Relaxed point defects in Ba4GaSbO8 (Cmmm)

Each is one defect in a periodic cell, named by the atoms that it adds and removes. Nearby atoms may have rearranged, and its site needn't be the most stable one. Unless it was free, the lattice is the bulk crystal's, which may come from another functional.

Ba in place of one O atom (Ba25Ga6O47Sb6, charge -1, atomic moments summing to 0.9 μB), loosely relaxed in r2SCAN:
84
Lattice="0 0 -11.5888 8.7003 -6.5679 -5.7944 -8.7003 -6.5679 -5.7944" pbc="T T T"
Ba -0.011 -11.267 -20.178
Ba -4.946 -8.64 -17.829
O -2.595 -8.454 -17.464
Ba 0.054 -8.457 -17.451
O 2.884 -8.496 -17.457
Ga 0.011 -13.047 -17.263
O 0.004 -11.076 -17.293
Ba 5.744 -8.494 -17.32
O -4.232 -6.587 -16.049
O 1.399 -6.573 -15.96
O -1.382 -6.513 -15.967
O 4.214 -6.495 -15.932
O -0.016 -8.575 -14.558
Sb -5.873 -6.577 -14.602
Sb -0.004 -6.593 -14.564
O 0.011 -4.603 -14.551
Ba 0.04 -11.137 -14.527
Ba -2.931 -8.424 -14.535
Ba 2.938 -8.416 -14.493
Sb 5.763 -6.445 -14.48
Ba 2.849 -4.661 -14.506
Ba -2.91 -4.617 -14.484
O -5.758 -4.418 -14.481
O -5.697 -8.702 -14.388
O 5.695 -8.635 -14.338
O 5.621 -4.279 -14.274
O -1.475 -6.634 -13.189
O -4.459 -6.539 -13.185
O 1.407 -6.617 -13.141
O -7.315 -6.569 -12.973
O 4.357 -6.485 -13.049
O 7.197 -6.493 -12.768
O -0.666 -2.585 -12.14
Ga -0.099 -12.789 -11.708
Ga -3.037 -6.57 -11.687
Ba -0.167 -4.933 -11.744
O -2.989 -4.685 -11.655
Ba -5.83 -4.606 -11.665
O -2.957 -8.468 -11.638
O 2.929 -8.452 -11.586
Ba -5.857 -8.444 -11.62
Ba 0.04 -8.444 -11.605
Ga 2.907 -6.506 -11.594
O 2.827 -4.565 -11.598
O 0.067 -10.962 -11.544
Ba 5.684 -8.422 -11.49
Ba 5.905 -4.647 -11.54
Ba 1.099 -2.267 -10.61
O -4.428 -6.514 -10.189
O -1.39 -6.571 -10.127
O 1.454 -6.572 -10.133
O -7.272 -6.473 -10.098
O 4.412 -6.472 -10.083
O -0.42 -0.363 -10.074
O 7.255 -6.473 -9.955
O -5.711 -8.607 -8.784
Ba -2.781 -8.364 -8.831
Ba -2.89 -4.648 -8.787
O 0.069 -4.486 -8.822
O 0.029 -8.522 -8.702
Ba 2.912 -8.408 -8.686
Sb -5.769 -6.522 -8.723
Sb 0.047 -6.504 -8.728
Ba 2.93 -4.684 -8.663
O -5.788 -4.44 -8.665
O 5.785 -8.473 -8.647
Sb 5.803 -6.491 -8.628
O 5.804 -4.497 -8.618
Ba -0.401 -1.979 -7.991
O -4.146 -6.478 -7.348
O 1.444 -6.498 -7.309
O -1.331 -6.413 -7.316
O 4.404 -6.499 -7.232
O 7.178 -6.395 -7.137
O -7.233 -6.904 -6.642
Ga 2.889 -6.549 -5.784
Ga -2.757 -6.432 -5.819
Ba -5.669 -4.638 -5.801
O 2.869 -4.569 -5.831
O -2.806 -4.486 -5.801
Ba 0.057 -4.638 -5.748
Ba 5.616 -4.53 -5.741
O -0.028 -1.936 -5.562
Ba 0 -1.894 -2.858

Ga in place of one O atom (Ba24Ga7O47Sb6, charge +1), loosely relaxed in r2SCAN:
84
Lattice="0 0 -11.5888 8.7003 -6.5679 -5.7944 -8.7003 -6.5679 -5.7944" pbc="T T T"
Ba -0.051 -11.161 -20.148
Ga 0.014 -13.114 -17.355
Ba 5.41 -8.693 -17.376
Ba -5.536 -8.561 -17.427
O -2.861 -8.53 -17.417
Ba 0.026 -8.504 -17.359
O 2.791 -8.515 -17.389
O 0.005 -11.204 -17.328
Ga -7.521 -6.078 -16.858
O -4.232 -6.519 -15.966
O -1.373 -6.602 -15.915
O 1.423 -6.566 -15.905
O 4.311 -6.594 -15.866
O 7.081 -6.609 -15.871
O -5.894 -8.545 -14.654
Sb -5.79 -6.484 -14.634
O 0.021 -8.594 -14.477
Ba -2.888 -8.458 -14.503
Ba 2.863 -8.45 -14.473
Sb 0.013 -6.584 -14.496
Sb 5.726 -6.586 -14.451
Ba 2.884 -4.664 -14.487
O 0.025 -4.581 -14.512
O 5.799 -4.578 -14.491
Ba 0.068 -11.259 -14.407
O 5.745 -8.587 -14.421
Ba -2.836 -4.669 -14.441
O -5.657 -4.469 -14.425
O -4.436 -6.642 -13.166
O -1.417 -6.592 -13.1
O 1.431 -6.575 -13.092
O 7.19 -6.563 -13.06
O -7.259 -6.53 -13.143
O 4.371 -6.52 -13.037
O -0.678 -2.439 -11.855
Ba -5.809 -8.464 -11.643
O -2.899 -8.533 -11.622
Ba 0.071 -8.449 -11.566
O 2.972 -8.416 -11.592
Ga -2.921 -6.625 -11.624
Ga 2.94 -6.522 -11.581
Ba -0.007 -4.781 -11.59
Ba -5.836 -4.707 -11.623
O -2.977 -4.733 -11.61
O 2.91 -4.609 -11.58
Ga -0.63 -0.676 -11.568
Ba 5.88 -8.423 -11.548
Ba 5.844 -4.642 -11.549
O 0.695 -10.886 -11.238
O -4.377 -6.623 -10.148
O -1.391 -6.601 -10.085
O 1.444 -6.572 -10.073
O 4.411 -6.523 -10.095
O -7.199 -6.565 -10.027
O 7.25 -6.556 -10.038
Ba -2.816 -4.684 -8.77
O -5.77 -8.558 -8.653
Ba -2.857 -8.464 -8.718
Ba 2.879 -8.452 -8.725
O 5.809 -8.545 -8.67
Sb -5.701 -6.555 -8.682
Sb 0.024 -6.566 -8.668
Sb 5.78 -6.559 -8.663
Ba 2.896 -4.656 -8.697
O 0.016 -4.558 -8.683
O -5.711 -4.55 -8.72
O 0.019 -8.564 -8.643
O 5.809 -4.561 -8.643
Ba -0.024 -1.926 -8.567
O -1.372 -6.573 -7.261
O 4.365 -6.582 -7.256
O -4.224 -6.535 -7.338
O 1.432 -6.532 -7.262
O -6.986 -6.514 -7.157
O 7.187 -6.47 -7.226
Ba -5.294 -4.354 -5.909
Ga -2.793 -6.562 -5.804
Ga 2.843 -6.559 -5.79
O -2.707 -4.586 -5.808
Ba 0.021 -4.642 -5.78
O 2.929 -4.611 -5.788
Ba 5.67 -4.637 -5.759
O 0.024 -1.902 -5.8
Ba 0.021 -1.934 -2.929

Ga in place of one O atom (Ba24Ga7O47Sb6, charge +3), loosely relaxed in r2SCAN:
84
Lattice="0 0 -11.5888 8.7003 -6.5679 -5.7944 -8.7003 -6.5679 -5.7944" pbc="T T T"
Ba -0.059 -11.187 -20.088
O -0.009 -11.217 -17.393
Ba 5.57 -8.591 -17.379
Ba -5.77 -8.487 -17.388
O -2.919 -8.519 -17.384
Ba 0.025 -8.48 -17.384
O 2.878 -8.505 -17.386
Ga -2.787 -6.615 -17.387
O -7.4 -6.363 -16.098
O 7.227 -6.552 -15.965
O -1.419 -6.599 -15.909
O 1.415 -6.563 -15.912
O 4.374 -6.573 -15.898
O -4.409 -6.529 -15.92
Ba -0.053 -11.178 -14.706
O -5.934 -8.489 -14.615
O -5.84 -4.544 -14.564
O -0.007 -8.568 -14.49
O 5.822 -8.563 -14.513
Ba -2.921 -8.452 -14.486
Ba 2.871 -8.442 -14.463
Sb -0.002 -6.571 -14.506
Sb 5.778 -6.573 -14.498
Sb -5.818 -6.514 -14.525
Ba 2.878 -4.664 -14.471
O -0.014 -4.575 -14.516
O 5.828 -4.58 -14.526
Ba -2.85 -4.68 -14.428
O -4.438 -6.574 -13.102
O -1.434 -6.581 -13.098
O 1.414 -6.563 -13.093
O 4.397 -6.557 -13.076
O 7.206 -6.571 -13.089
O -7.244 -6.535 -13.134
Ga 0.817 -11.582 -11.631
Ba -5.82 -8.466 -11.588
O -2.94 -8.495 -11.593
O 2.938 -8.456 -11.585
Ba 5.876 -8.405 -11.58
Ba 0 -8.348 -11.589
Ga -2.943 -6.585 -11.59
Ga 8.694 -6.567 -11.591
Ga 2.935 -6.549 -11.585
Ba -5.815 -4.65 -11.593
O -2.961 -4.675 -11.594
Ba -0.002 -4.748 -11.586
O 2.933 -4.633 -11.585
Ba 5.758 -4.628 -11.585
O -0.014 -2.278 -11.589
Ga -0.347 -0.551 -11.557
O -4.431 -6.573 -10.089
O -1.43 -6.582 -10.083
O 1.419 -6.564 -10.083
O 4.406 -6.557 -10.087
O 7.213 -6.569 -10.077
O -7.235 -6.533 -10.065
Ba -2.847 -4.683 -8.756
O -0.002 -8.57 -8.688
Ba -2.921 -8.45 -8.696
Ba 2.878 -8.442 -8.712
Sb -0.001 -6.572 -8.674
Sb 5.79 -6.569 -8.664
Sb -5.814 -6.508 -8.663
Ba 2.883 -4.664 -8.707
O -0.009 -4.576 -8.661
O 5.838 -8.559 -8.644
O -5.92 -8.488 -8.579
O 5.837 -4.578 -8.64
O -5.82 -4.534 -8.641
Ba -0.014 -1.94 -8.609
O -1.416 -6.6 -7.269
O 1.417 -6.564 -7.268
O 4.386 -6.57 -7.266
O -4.395 -6.526 -7.271
O 7.256 -6.539 -7.185
O -7.35 -6.359 -7.135
Ga 2.857 -6.56 -5.792
O -2.732 -4.646 -5.792
Ba 0.026 -4.643 -5.791
O 2.917 -4.619 -5.795
Ba 5.644 -4.618 -5.788
Ba -5.147 -4.423 -5.798
O 0.018 -1.905 -5.797
Ba -0.004 -1.931 -2.966

Ga in place of one O atom (Ba24Ga7O47Sb6, charge +5), loosely relaxed in r2SCAN:
84
Lattice="0 0 -11.5888 8.7003 -6.5679 -5.7944 -8.7003 -6.5679 -5.7944" pbc="T T T"
O -2.567 -10.847 -20.657
Ba 0.224 -11.308 -20.052
O 2.924 -8.486 -17.404
Ba 5.801 -8.517 -17.411
Ga 0.014 -13.12 -17.303
O 0.04 -11.193 -17.341
Ba -5.893 -8.468 -17.296
Ba -0.031 -8.494 -17.341
O -2.925 -8.408 -17.288
Ga -2.985 -6.492 -17.226
O 7.304 -6.603 -15.988
O 1.397 -6.504 -16.018
O 4.468 -6.449 -15.97
O -1.423 -6.52 -15.93
O -7.217 -6.506 -15.843
O -4.365 -6.534 -15.792
O 0.055 -8.502 -14.604
Ba 2.981 -8.373 -14.612
Sb 0.023 -6.498 -14.567
Sb 5.907 -6.481 -14.608
Ba 2.865 -4.588 -14.62
O -0.018 -4.515 -14.569
Ba -0.066 -11.179 -14.502
O -5.786 -8.579 -14.45
Ba -2.848 -8.459 -14.531
O 5.81 -8.468 -14.521
Sb -5.762 -6.6 -14.408
Ba -2.86 -4.651 -14.433
O -5.699 -4.601 -14.337
O 1.543 -6.422 -13.254
O 7.25 -6.449 -13.157
O 4.513 -6.231 -13.227
O -1.346 -6.594 -13.06
O -4.309 -6.725 -12.951
O -7.131 -6.605 -12.972
Ba 0.418 -8.361 -11.928
O 3.042 -8.34 -11.751
Ga 3.126 -6.444 -11.783
Ba 5.851 -8.449 -11.658
Ba 0.07 -4.592 -11.681
Ga -2.991 -6.594 -11.592
O 2.923 -4.591 -11.588
Ba 5.873 -4.583 -11.565
O 0.018 -2.003 -11.603
Ga -0.048 -0.118 -11.568
Ba -5.925 -8.495 -11.503
Ba -5.792 -4.626 -11.502
O -2.698 -4.784 -11.337
O -0.4 -10.719 -11.227
O -2.544 -8.45 -11.133
Ga -1.485 -9.68 -10.177
O 1.191 -6.616 -10.159
O 4.405 -6.551 -10.192
O 7.217 -6.539 -10.131
O -4.411 -6.586 -9.981
O -7.261 -6.52 -10.022
O -0.425 -8.588 -9.018
Ba 2.968 -8.462 -8.772
Sb 5.793 -6.577 -8.754
Ba 2.863 -4.682 -8.799
O -0.173 -4.636 -8.829
O 5.761 -4.569 -8.76
O 5.792 -8.564 -8.73
Sb -0.024 -6.586 -8.669
Ba 0.002 -1.908 -8.674
Sb -5.91 -6.464 -8.585
Ba -3.01 -4.57 -8.601
O -5.865 -4.485 -8.645
O -5.972 -8.458 -8.517
Ba -3.274 -8.386 -8.285
O -1.528 -6.587 -7.457
O 4.316 -6.613 -7.398
O 1.343 -6.746 -7.348
O 7.175 -6.52 -7.258
O -4.548 -6.442 -7.119
O -7.371 -6.312 -7.127
Ba 5.529 -4.725 -6.06
Ga 2.832 -6.583 -5.865
O 2.817 -4.665 -5.944
Ba -0.056 -4.6 -5.83
O 0.002 -1.896 -5.8
Ba -5.768 -4.574 -5.695
O -2.917 -4.602 -5.747
Ba -0.046 -1.87 -2.873

Ga in place of one O atom (Ba24Ga7O47Sb6, charge -1), loosely relaxed in r2SCAN:
84
Lattice="0 0 -11.5888 8.7003 -6.5679 -5.7944 -8.7003 -6.5679 -5.7944" pbc="T T T"
Ba -0.055 -11.203 -19.887
O -2.834 -8.581 -17.398
Ba 5.666 -8.578 -17.351
Ba -5.693 -8.506 -17.353
Ga -2.8 -6.629 -17.365
Ga 2.886 -6.601 -17.366
O -0.028 -11.209 -17.296
Ba 0.036 -8.492 -17.34
O 2.889 -8.54 -17.342
O -4.216 -6.584 -15.96
O -1.358 -6.602 -15.912
O 1.449 -6.552 -15.895
O 4.363 -6.615 -15.856
O 7.182 -6.625 -15.812
Ba 0.002 -11.258 -14.571
Sb -5.841 -6.534 -14.564
O -5.755 -8.721 -14.458
O 0.067 -8.551 -14.529
Ba 2.881 -8.475 -14.454
Sb 0.028 -6.569 -14.497
Ba -2.89 -4.718 -14.464
Ba 2.921 -4.681 -14.476
O 0.025 -4.57 -14.492
O 5.777 -8.621 -14.425
Ba -2.878 -8.516 -14.42
Sb 5.783 -6.607 -14.441
O 5.813 -4.592 -14.439
O -5.62 -4.472 -14.309
O -4.424 -6.634 -13.123
O -1.415 -6.563 -13.103
O 4.385 -6.562 -13.051
O 1.446 -6.533 -13.086
O 7.189 -6.618 -12.994
O -7.273 -6.588 -12.924
O -0.742 -10.545 -12.282
Ba -5.786 -8.503 -11.632
O -2.957 -8.471 -11.563
O 2.968 -8.473 -11.62
Ba 5.864 -8.491 -11.563
Ba 0.014 -8.317 -11.581
Ga -2.949 -6.584 -11.605
Ga 2.949 -6.565 -11.581
Ba -5.784 -4.683 -11.593
O -2.917 -4.675 -11.591
Ba 0.022 -4.725 -11.57
O 2.941 -4.636 -11.577
Ga -0.162 -0.376 -11.608
Ba 5.789 -4.669 -11.532
O 0.025 -2.2 -11.522
Ga 0.511 -11.33 -11.211
O -7.193 -6.618 -10.067
O -4.384 -6.585 -10.115
O -1.402 -6.551 -10.057
O 4.407 -6.61 -10.105
O 7.24 -6.636 -10.068
O 1.446 -6.54 -10.058
O -5.76 -8.594 -8.652
O 5.771 -8.645 -8.725
Ba -2.862 -8.483 -8.713
Ba 2.86 -8.513 -8.749
Sb 5.792 -6.651 -8.673
Sb -5.748 -6.579 -8.678
Sb 0.022 -6.577 -8.65
Ba -2.836 -4.699 -8.717
Ba 2.925 -4.725 -8.667
O 5.79 -4.661 -8.684
O -5.703 -4.564 -8.694
O -0.008 -8.569 -8.636
O 0.017 -4.569 -8.64
Ba 0.041 -1.925 -8.584
O 7.185 -6.784 -7.253
O 4.376 -6.655 -7.259
O -4.261 -6.597 -7.315
O -1.382 -6.591 -7.244
O 1.428 -6.599 -7.244
O -7.091 -6.517 -7.242
Ba -5.302 -4.543 -5.878
Ba 0.033 -4.656 -5.78
O 2.898 -4.661 -5.794
Ba 5.664 -4.663 -5.786
O -2.728 -4.632 -5.806
O -0.007 -2.003 -5.736
Ga 0.034 -0.057 -5.721
Ba 0.051 -1.945 -2.922

Ga in place of one O atom (Ba24Ga7O47Sb6, charge -3), loosely relaxed in r2SCAN:
84
Lattice="0 0 -11.5888 8.7003 -6.5679 -5.7944 -8.7003 -6.5679 -5.7944" pbc="T T T"
Ba -0.078 -11.093 -19.733
O -2.824 -8.579 -17.381
O 2.842 -8.587 -17.396
Ga -2.825 -6.626 -17.351
Ga 2.882 -6.595 -17.389
Ba 5.696 -8.555 -17.281
Ba -5.664 -8.548 -17.349
Ba 0.041 -8.472 -17.306
O 0.047 -11.153 -17.151
O -4.23 -6.609 -15.968
O 4.215 -6.581 -16.014
O -1.378 -6.599 -15.892
O 1.415 -6.553 -15.899
O 7.597 -6.132 -15.881
Sb -5.873 -6.534 -14.579
Ba 0.031 -11.299 -14.493
O -5.747 -8.729 -14.482
O 0.074 -8.561 -14.52
Ba 2.958 -8.46 -14.474
Sb 0.024 -6.579 -14.488
Sb 5.859 -6.487 -14.456
Ba -2.902 -4.718 -14.486
Ba 2.94 -4.706 -14.49
O 0.016 -4.581 -14.473
Ba -2.866 -8.525 -14.419
O -5.6 -4.479 -14.323
O 5.762 -4.384 -14.309
O -4.424 -6.639 -13.153
O -1.422 -6.57 -13.099
O 1.439 -6.545 -13.084
O 4.32 -6.558 -12.971
O -7.265 -6.565 -12.943
O 7.293 -6.55 -12.822
O -0.792 -10.514 -12.278
Ga 0.011 -0.362 -11.751
Ba -5.805 -8.512 -11.671
Ga -2.96 -6.569 -11.65
O -2.965 -8.453 -11.578
O 2.93 -8.533 -11.599
Ba 5.846 -8.498 -11.634
Ba 0.029 -8.333 -11.568
Ga 2.962 -6.578 -11.585
Ba -5.79 -4.677 -11.591
O -2.913 -4.663 -11.633
Ba 0.031 -4.708 -11.568
Ba 5.784 -4.679 -11.504
O 2.907 -4.609 -11.547
O -0.008 -2.184 -11.472
Ga 0.31 -11.326 -11.008
O -4.387 -6.565 -10.165
O -7.186 -6.667 -10.129
O 4.414 -6.63 -10.1
O -1.358 -6.531 -10.083
O 1.47 -6.534 -10.058
O 7.252 -6.649 -10.03
O -5.672 -8.668 -8.794
O 5.781 -8.665 -8.723
Ba 2.871 -8.52 -8.739
Ba -2.848 -8.433 -8.733
Sb -5.748 -6.66 -8.74
Sb 5.801 -6.669 -8.666
Ba -2.864 -4.789 -8.693
Ba 2.93 -4.724 -8.675
O 5.782 -4.669 -8.671
O -5.78 -4.636 -8.655
O 0.005 -8.524 -8.626
Sb 0.038 -6.553 -8.649
O 0.047 -4.557 -8.635
O -2.821 -2.349 -8.642
Ba -0.03 -1.873 -8.607
O -7.12 -6.805 -7.381
O -4.325 -6.659 -7.304
O 4.381 -6.666 -7.275
O 7.188 -6.805 -7.233
O -1.369 -6.577 -7.227
O 1.44 -6.592 -7.243
Ba -5.478 -4.622 -5.86
O 2.836 -4.607 -5.873
O -2.818 -4.651 -5.797
Ba 0.022 -4.66 -5.784
Ba 5.644 -4.63 -5.786
O 0.01 -2.041 -5.731
Ga 0.041 -0.051 -5.71
Ba 0.03 -1.991 -2.989

Ga in place of one O atom (Ba24Ga7O47Sb6, charge +2, atomic moments summing to 0.8 μB), loosely relaxed in r2SCAN:
84
Lattice="0 0 -11.5888 8.7003 -6.5679 -5.7944 -8.7003 -6.5679 -5.7944" pbc="T T T"
Ba -0.046 -11.211 -20.105
Ga 0.001 -13.133 -17.384
O -0.016 -11.208 -17.386
Ba 5.506 -8.615 -17.383
O -2.905 -8.517 -17.386
Ba 0.021 -8.485 -17.382
O 2.849 -8.508 -17.386
Ba -5.794 -8.428 -17.381
Ga -2.793 -6.603 -17.384
O -7.195 -6.362 -15.964
O -1.402 -6.603 -15.908
O 1.412 -6.558 -15.909
O 4.34 -6.579 -15.891
O 7.133 -6.618 -15.894
O -4.336 -6.519 -15.898
Ba -0.044 -11.211 -14.666
O -5.876 -8.492 -14.575
O 0.002 -8.576 -14.487
O 5.76 -8.577 -14.462
Ba -2.911 -8.458 -14.49
Ba 2.857 -8.451 -14.455
Sb 0 -6.571 -14.501
Sb 5.736 -6.581 -14.472
Sb -5.776 -6.498 -14.508
O -0.007 -4.566 -14.506
Ba 2.871 -4.649 -14.475
O 5.804 -4.583 -14.515
O -5.74 -4.517 -14.464
Ba -2.84 -4.678 -14.432
O -4.398 -6.594 -13.076
O -1.42 -6.585 -13.09
O 1.409 -6.554 -13.087
O 7.193 -6.57 -13.08
O -7.222 -6.531 -13.105
O 4.366 -6.533 -13.059
Ga 0.794 -11.712 -11.593
Ba -5.81 -8.464 -11.588
O -2.905 -8.523 -11.593
Ba 0.026 -8.378 -11.588
O 2.929 -8.442 -11.591
Ba 5.867 -8.42 -11.587
Ga -2.92 -6.599 -11.59
Ga 2.914 -6.53 -11.59
Ba -5.806 -4.657 -11.588
O -2.933 -4.675 -11.593
Ba -0.011 -4.719 -11.587
O 2.898 -4.602 -11.59
Ba 5.752 -4.613 -11.585
O -0.112 -2.192 -11.589
Ga -0.536 -0.465 -11.586
O -4.395 -6.595 -10.106
O -1.419 -6.584 -10.09
O 1.411 -6.554 -10.092
O 7.194 -6.571 -10.098
O -7.221 -6.532 -10.075
O 4.366 -6.534 -10.12
Ba -2.838 -4.678 -8.751
O 0.003 -8.576 -8.69
O 5.759 -8.579 -8.714
Ba -2.909 -8.457 -8.694
Ba 2.859 -8.451 -8.727
Sb 0 -6.57 -8.681
Sb 5.738 -6.583 -8.708
Sb -5.772 -6.499 -8.674
O -0.005 -4.565 -8.67
Ba 2.873 -4.648 -8.71
O 5.805 -4.585 -8.66
O -5.735 -4.517 -8.716
O -5.874 -8.493 -8.601
Ba 0.002 -1.908 -8.632
O -1.402 -6.602 -7.272
O 1.412 -6.559 -7.272
O 4.341 -6.58 -7.288
O 7.133 -6.622 -7.283
O -4.335 -6.52 -7.283
O -7.192 -6.36 -7.217
Ga 2.843 -6.561 -5.795
O -2.694 -4.635 -5.796
Ba 0.023 -4.636 -5.792
O 2.914 -4.617 -5.798
Ba 5.637 -4.638 -5.793
Ba -5.166 -4.419 -5.793
O 0.019 -1.909 -5.797
Ba 0.002 -1.907 -2.96

Ga in place of one O atom (Ba24Ga7O47Sb6, charge +4, atomic moments summing to 0.7 μB), loosely relaxed in r2SCAN:
84
Lattice="0 0 -11.5888 8.7003 -6.5679 -5.7944 -8.7003 -6.5679 -5.7944" pbc="T T T"
O -2.587 -10.88 -20.661
Ba 0.236 -11.339 -20.011
Ba -0.043 -8.474 -17.384
O 2.878 -8.482 -17.428
Ba 5.8 -8.496 -17.41
Ga 8.636 -6.587 -17.35
Ga 0.009 -13.121 -17.289
O 0.042 -11.199 -17.332
Ba -5.89 -8.439 -17.295
O -2.939 -8.426 -17.295
Ga -2.928 -6.487 -17.28
O 7.279 -6.609 -15.965
O 1.383 -6.501 -16.011
O 4.448 -6.461 -15.969
O -1.433 -6.517 -15.906
O -7.204 -6.486 -15.836
O -4.353 -6.531 -15.806
Ba -2.849 -8.462 -14.551
O 0.047 -8.5 -14.575
Ba 2.97 -8.362 -14.602
Sb 0.012 -6.498 -14.555
Sb 5.881 -6.489 -14.595
Ba 2.866 -4.601 -14.589
Ba -0.065 -11.171 -14.511
O -5.775 -8.576 -14.453
O 5.796 -8.483 -14.517
O -0.023 -4.513 -14.534
Sb -5.738 -6.598 -14.411
Ba -2.866 -4.646 -14.449
O -5.685 -4.599 -14.321
O 1.512 -6.433 -13.229
O 4.486 -6.261 -13.217
O 7.23 -6.46 -13.137
O -7.103 -6.613 -12.961
O -1.356 -6.597 -13.032
O -4.287 -6.735 -12.949
Ba 0.388 -8.354 -11.878
O 3.024 -8.368 -11.76
Ba 5.826 -8.441 -11.655
Ga 3.024 -6.45 -11.693
Ba 0.061 -4.568 -11.661
Ga -2.945 -6.609 -11.597
O 2.931 -4.561 -11.62
Ba 5.835 -4.59 -11.57
O 0.011 -1.935 -11.609
Ba -5.915 -8.491 -11.496
Ba -5.772 -4.63 -11.501
O -2.723 -4.766 -11.369
O -0.384 -10.835 -11.278
O -2.517 -8.53 -11.153
Ga -1.452 -9.773 -10.184
O 1.367 -6.576 -10.2
O 4.4 -6.552 -10.192
O 7.216 -6.537 -10.12
O -4.384 -6.599 -9.999
O -7.246 -6.52 -10.025
O -0.367 -8.766 -9.02
Ba 2.916 -8.449 -8.774
Sb 5.779 -6.574 -8.754
Sb -0.107 -6.536 -8.792
Ba 2.826 -4.681 -8.794
O 5.748 -4.567 -8.76
O -0.076 -4.529 -8.766
O 5.796 -8.559 -8.722
O -5.827 -4.481 -8.668
Ba 0.012 -1.884 -8.677
Sb -5.891 -6.462 -8.595
Ba -2.969 -4.583 -8.614
O -5.937 -8.46 -8.523
Ba -3.197 -8.357 -8.32
O 1.272 -6.74 -7.428
O 4.299 -6.615 -7.396
O -1.516 -6.556 -7.312
O 7.156 -6.501 -7.261
O -4.523 -6.442 -7.143
O -7.353 -6.3 -7.147
Ba 5.483 -4.722 -6.063
O 2.792 -4.674 -5.953
Ga 2.786 -6.588 -5.889
Ba -0.055 -4.608 -5.859
O 0.007 -1.889 -5.786
Ba -5.744 -4.575 -5.692
O -2.931 -4.577 -5.735
Ba -0.037 -1.851 -2.854

Ga in place of one O atom (Ba24Ga7O47Sb6, charge -2, atomic moments summing to 0.9 μB), loosely relaxed in r2SCAN:
84
Lattice="0 0 -11.5888 8.7003 -6.5679 -5.7944 -8.7003 -6.5679 -5.7944" pbc="T T T"
Ba -0.106 -11.124 -19.752
O -2.822 -8.571 -17.387
O 2.869 -8.568 -17.377
Ba -5.659 -8.547 -17.353
Ga -2.82 -6.619 -17.355
Ga 2.891 -6.6 -17.373
Ba 5.698 -8.559 -17.329
Ba 0.037 -8.468 -17.314
O 0.025 -11.171 -17.196
O -4.225 -6.601 -15.954
O 4.285 -6.603 -15.953
O -1.37 -6.589 -15.901
O 1.434 -6.556 -15.897
O 7.515 -6.33 -15.949
Sb -5.859 -6.535 -14.562
Ba 0.018 -11.278 -14.53
O -5.749 -8.727 -14.466
O 0.064 -8.556 -14.521
Ba 2.916 -8.477 -14.471
Sb 0.028 -6.576 -14.49
Sb 5.832 -6.55 -14.463
Ba -2.906 -4.717 -14.477
Ba 2.942 -4.696 -14.481
O 0.022 -4.581 -14.476
Ba -2.876 -8.519 -14.423
O -5.62 -4.474 -14.32
O 5.755 -4.432 -14.349
O -4.421 -6.632 -13.131
O -1.416 -6.566 -13.099
O 1.448 -6.549 -13.084
O 4.364 -6.592 -13.031
O -7.263 -6.572 -12.929
O 7.261 -6.592 -12.858
O -0.766 -10.535 -12.28
Ga -0.025 -0.376 -11.754
Ba -5.79 -8.51 -11.651
O -2.958 -8.455 -11.569
O 2.939 -8.516 -11.61
Ba 5.844 -8.508 -11.601
Ba 0.009 -8.321 -11.567
Ga -2.949 -6.569 -11.624
Ga 2.959 -6.584 -11.59
Ba -5.786 -4.682 -11.589
O -2.914 -4.661 -11.613
Ba 0.033 -4.72 -11.569
O 2.937 -4.639 -11.572
Ba 5.78 -4.677 -11.519
O 0.069 -2.193 -11.504
Ga 0.314 -11.345 -11.025
O -7.193 -6.65 -10.099
O -4.386 -6.56 -10.133
O 4.41 -6.626 -10.11
O -1.385 -6.526 -10.069
O 1.454 -6.536 -10.057
O 7.244 -6.649 -10.05
O 5.774 -8.66 -8.729
O -5.719 -8.639 -8.728
Ba 2.863 -8.514 -8.739
Ba -2.86 -8.444 -8.721
Sb 5.8 -6.666 -8.675
Sb -5.756 -6.631 -8.709
Sb 0.027 -6.554 -8.65
Ba -2.862 -4.733 -8.693
Ba 2.93 -4.728 -8.67
O 5.788 -4.67 -8.673
O -5.767 -4.611 -8.651
O -2.863 -2.188 -8.682
O -0.008 -8.532 -8.622
O 0.03 -4.552 -8.636
Ba 0.012 -1.879 -8.615
O 7.208 -6.81 -7.261
O -7.135 -6.698 -7.311
O 4.388 -6.662 -7.268
O -4.314 -6.629 -7.301
O -1.379 -6.567 -7.235
O 1.433 -6.591 -7.243
Ba 0.031 -4.658 -5.783
Ba -5.438 -4.601 -5.848
O -2.801 -4.641 -5.809
O 2.864 -4.634 -5.838
Ba 5.646 -4.637 -5.785
O 0.016 -2.036 -5.724
Ga 0.029 -0.062 -5.713
Ba 0.042 -1.988 -2.984
